Relaxed structures: Fm-3m LiF(100) on Aem2 Bi2TeO5(100)

6 cells of LiF(100) on 1 of Bi2TeO5(100), with [01-1] along [001]; the film is strained by −2.1% and −2.3% in the plane and +1.8% along its normal. The learned potential PET-MAD placed the film on the substrate, for up to three pairs of terminations. DFT then relaxed up to 6 Å on each side of the interface, with the rest of the substrate held and the rest of the film rigid, and the same atoms of each slab alone.

The interface (16 Bi, 54 F, 54 Li, 40 O and 8 Te atoms), relaxed in r2SCAN+rVV10:
172
Lattice="5.4944 0 0 2.7472 8.2197 0 0 0 53.76" pbc="T T F"
O 1.599 2.393 6.883
O 7.108 5.812 6.885
Bi 5.737 4.11 7.466
Te 2.973 1.324 7.58
Te 2.977 6.899 7.578
O 4.063 2.601 8.421
O 4.079 5.635 8.424
O 2.122 0.672 9.111
O 7.615 7.555 9.105
O 6.392 4.103 9.404
Bi 2.832 4.109 10.443
Bi 5.724 1.394 10.568
Bi 5.723 6.827 10.569
O 1.771 2.643 11.62
O 7.265 5.577 11.62
O 1.351 0 11.83
O 4.098 0 11.83
O 4.518 2.643 12.039
O 4.518 5.577 12.039
Bi 2.979 1.397 13.092
Bi 2.979 6.823 13.092
Bi 5.573 4.11 13.218
O 3.633 4.11 14.239
O 4.872 0.735 14.561
O 4.872 7.485 14.561
O 1.323 2.611 15.241
O 6.817 5.608 15.241
Te 5.772 1.31 16.085
Te 5.772 6.91 16.085
Bi 2.903 4.11 16.168
O 4.426 2.386 16.833
O 4.426 5.833 16.833
O 1.679 2.386 18.348
O 7.174 5.833 18.348
Bi 5.65 4.11 19.013
Te 3.025 1.31 19.095
Te 3.025 6.91 19.095
O 4.07 2.611 19.939
O 4.07 5.608 19.939
O 2.125 0.735 20.619
O 7.62 7.485 20.619
O 6.38 4.11 20.942
Bi 2.825 4.11 21.962
Bi 5.727 1.397 22.088
Bi 5.727 6.823 22.088
O 1.771 2.643 23.141
O 7.265 5.577 23.141
O 1.351 0 23.351
O 4.098 0 23.351
O 4.527 2.642 23.563
O 4.527 5.577 23.565
Bi 2.973 1.399 24.608
Bi 2.972 6.822 24.607
Bi 5.578 4.109 24.736
O 3.641 4.105 25.741
O 4.814 0.697 26.11
O 4.813 7.52 26.115
O 1.35 2.545 26.739
O 6.848 5.675 26.736
Te 5.734 1.314 27.607
Te 5.736 6.901 27.609
Bi 2.97 4.107 27.676
O 4.448 2.485 28.317
O 4.455 5.724 28.318
Li 4.493 2.707 30.42
Li 4.494 5.496 30.419
F 3.106 4.102 30.588
F 5.894 4.101 30.637
F 3.077 1.341 30.691
F 5.864 1.349 30.669
F 3.078 6.862 30.69
F 5.865 6.854 30.67
Li 4.467 0.003 30.814
Li 1.735 2.724 30.812
Li 7.229 5.478 30.812
Li 4.467 8.199 30.813
Li 3.118 1.379 32.714
Li 5.835 1.38 32.73
F 1.734 2.741 32.714
F 4.479 2.731 32.716
Li 3.144 4.101 32.696
Li 5.816 4.101 32.662
F 4.479 5.472 32.716
F 7.229 5.462 32.715
Li 3.118 6.823 32.714
Li 5.835 6.822 32.73
F 4.475 8.216 32.73
F 7.222 8.207 32.73
F 3.103 1.363 34.737
F 5.851 1.363 34.736
Li 1.729 2.739 34.736
Li 4.478 2.736 34.736
F 3.105 4.101 34.736
F 5.851 4.101 34.737
Li 4.478 5.466 34.735
Li 7.223 5.462 34.736
F 3.103 6.839 34.737
F 5.851 6.839 34.736
Li 4.476 8.213 34.742
Li 7.223 8.209 34.742
Li 3.103 1.361 36.758
Li 5.85 1.361 36.758
F 1.729 2.731 36.758
F 4.477 2.731 36.758
Li 3.103 4.101 36.758
Li 5.85 4.101 36.758
F 4.477 5.471 36.758
F 7.224 5.471 36.758
Li 3.103 6.841 36.758
Li 5.85 6.841 36.758
F 4.477 8.211 36.758
F 7.224 8.211 36.758
F 3.103 1.361 38.775
F 5.85 1.361 38.775
Li 1.729 2.731 38.775
Li 4.477 2.731 38.775
F 3.103 4.101 38.775
F 5.85 4.101 38.775
Li 4.477 5.471 38.775
Li 7.224 5.471 38.775
F 3.103 6.841 38.775
F 5.85 6.841 38.775
Li 4.477 8.211 38.775
Li 7.224 8.211 38.775
Li 3.103 1.361 40.793
Li 5.85 1.361 40.793
F 1.729 2.731 40.793
F 4.477 2.731 40.793
Li 3.103 4.101 40.793
Li 5.85 4.101 40.793
F 4.477 5.471 40.793
F 7.224 5.471 40.793
Li 3.103 6.841 40.793
Li 5.85 6.841 40.793
F 4.477 8.211 40.793
F 7.224 8.211 40.793
F 3.103 1.361 42.811
F 5.85 1.361 42.811
Li 1.729 2.731 42.811
Li 4.477 2.731 42.811
F 3.103 4.101 42.811
F 5.85 4.101 42.811
Li 4.477 5.471 42.811
Li 7.224 5.471 42.811
F 3.103 6.841 42.811
F 5.85 6.841 42.811
Li 4.477 8.211 42.811
Li 7.224 8.211 42.811
Li 3.106 1.362 44.841
Li 5.853 1.362 44.841
F 1.732 2.731 44.834
F 4.479 2.731 44.834
Li 3.106 4.102 44.841
Li 5.854 4.102 44.841
F 4.479 5.471 44.834
F 7.227 5.471 44.834
Li 3.106 6.842 44.841
Li 5.853 6.842 44.841
F 4.479 8.211 44.834
F 7.227 8.211 44.834
Li 1.732 2.729 46.806
Li 4.479 2.729 46.806
Li 4.479 5.469 46.806
Li 7.226 5.469 46.806
Li 4.479 8.209 46.806
Li 7.226 8.209 46.806
F 3.107 1.361 46.888
F 5.855 1.361 46.888
F 3.107 4.101 46.888
F 5.855 4.101 46.888
F 3.107 6.841 46.888
F 5.855 6.841 46.888

The strained slab of Fm-3m LiF(100) alone (54 F and 54 Li atoms), relaxed in r2SCAN+rVV10:
108
Lattice="5.4944 0 0 2.7472 8.2197 0 0 0 30.24" pbc="T T F"
F 3.101 1.359 7.022
F 5.848 1.36 7.023
F 3.101 4.099 7.023
F 5.848 4.099 7.023
F 3.101 6.839 7.022
F 5.848 6.839 7.023
Li 1.727 2.728 7.082
Li 4.474 2.729 7.082
Li 4.474 5.469 7.081
Li 7.222 5.469 7.082
Li 4.473 8.208 7.081
Li 7.221 8.208 7.082
Li 3.099 1.359 9.053
Li 5.848 1.359 9.051
F 1.727 2.73 9.063
F 4.474 2.73 9.064
Li 3.099 4.1 9.052
Li 5.847 4.1 9.051
F 4.474 5.47 9.064
F 7.221 5.47 9.064
Li 3.1 6.839 9.057
Li 5.846 6.839 9.051
F 4.474 8.21 9.064
F 7.221 8.21 9.064
F 3.099 1.361 11.083
F 5.847 1.36 11.084
Li 1.725 2.73 11.084
Li 4.472 2.73 11.081
F 3.099 4.1 11.083
F 5.847 4.101 11.083
Li 4.473 5.47 11.085
Li 7.219 5.47 11.082
F 3.099 6.84 11.083
F 5.847 6.84 11.084
Li 4.473 8.21 11.084
Li 7.219 8.21 11.084
Li 3.098 1.361 13.104
Li 5.846 1.361 13.104
F 1.725 2.731 13.104
F 4.472 2.731 13.104
Li 3.098 4.101 13.104
Li 5.846 4.101 13.104
F 4.472 5.471 13.104
F 7.219 5.471 13.104
Li 3.098 6.841 13.104
Li 5.846 6.841 13.104
F 4.472 8.211 13.104
F 7.219 8.211 13.104
F 3.098 1.361 15.121
F 5.846 1.361 15.121
Li 1.725 2.731 15.121
Li 4.472 2.731 15.121
F 3.098 4.101 15.121
F 5.846 4.101 15.121
Li 4.472 5.471 15.121
Li 7.219 5.471 15.121
F 3.098 6.841 15.121
F 5.846 6.841 15.121
Li 4.472 8.211 15.121
Li 7.219 8.211 15.121
Li 3.098 1.361 17.139
Li 5.846 1.361 17.139
F 1.725 2.731 17.139
F 4.472 2.731 17.139
Li 3.098 4.101 17.139
Li 5.846 4.101 17.139
F 4.472 5.471 17.139
F 7.219 5.471 17.139
Li 3.098 6.841 17.139
Li 5.846 6.841 17.139
F 4.472 8.211 17.139
F 7.219 8.211 17.139
F 3.098 1.361 19.157
F 5.846 1.361 19.157
Li 1.725 2.731 19.157
Li 4.472 2.731 19.157
F 3.098 4.101 19.157
F 5.846 4.101 19.157
Li 4.472 5.471 19.157
Li 7.219 5.471 19.157
F 3.098 6.841 19.157
F 5.846 6.841 19.157
Li 4.472 8.211 19.157
Li 7.219 8.211 19.157
Li 3.102 1.362 21.187
Li 5.849 1.362 21.187
F 1.728 2.731 21.18
F 4.475 2.731 21.18
Li 3.102 4.102 21.187
Li 5.849 4.102 21.187
F 4.475 5.471 21.18
F 7.222 5.471 21.18
Li 3.102 6.842 21.187
Li 5.849 6.842 21.187
F 4.475 8.211 21.18
F 7.222 8.211 21.18
F 3.103 1.361 23.234
F 5.85 1.361 23.234
Li 1.727 2.729 23.152
Li 4.474 2.729 23.152
F 3.103 4.101 23.234
F 5.85 4.101 23.234
Li 4.474 5.469 23.152
Li 7.221 5.469 23.152
F 3.103 6.841 23.234
F 5.85 6.841 23.234
Li 4.474 8.209 23.152
Li 7.222 8.209 23.152
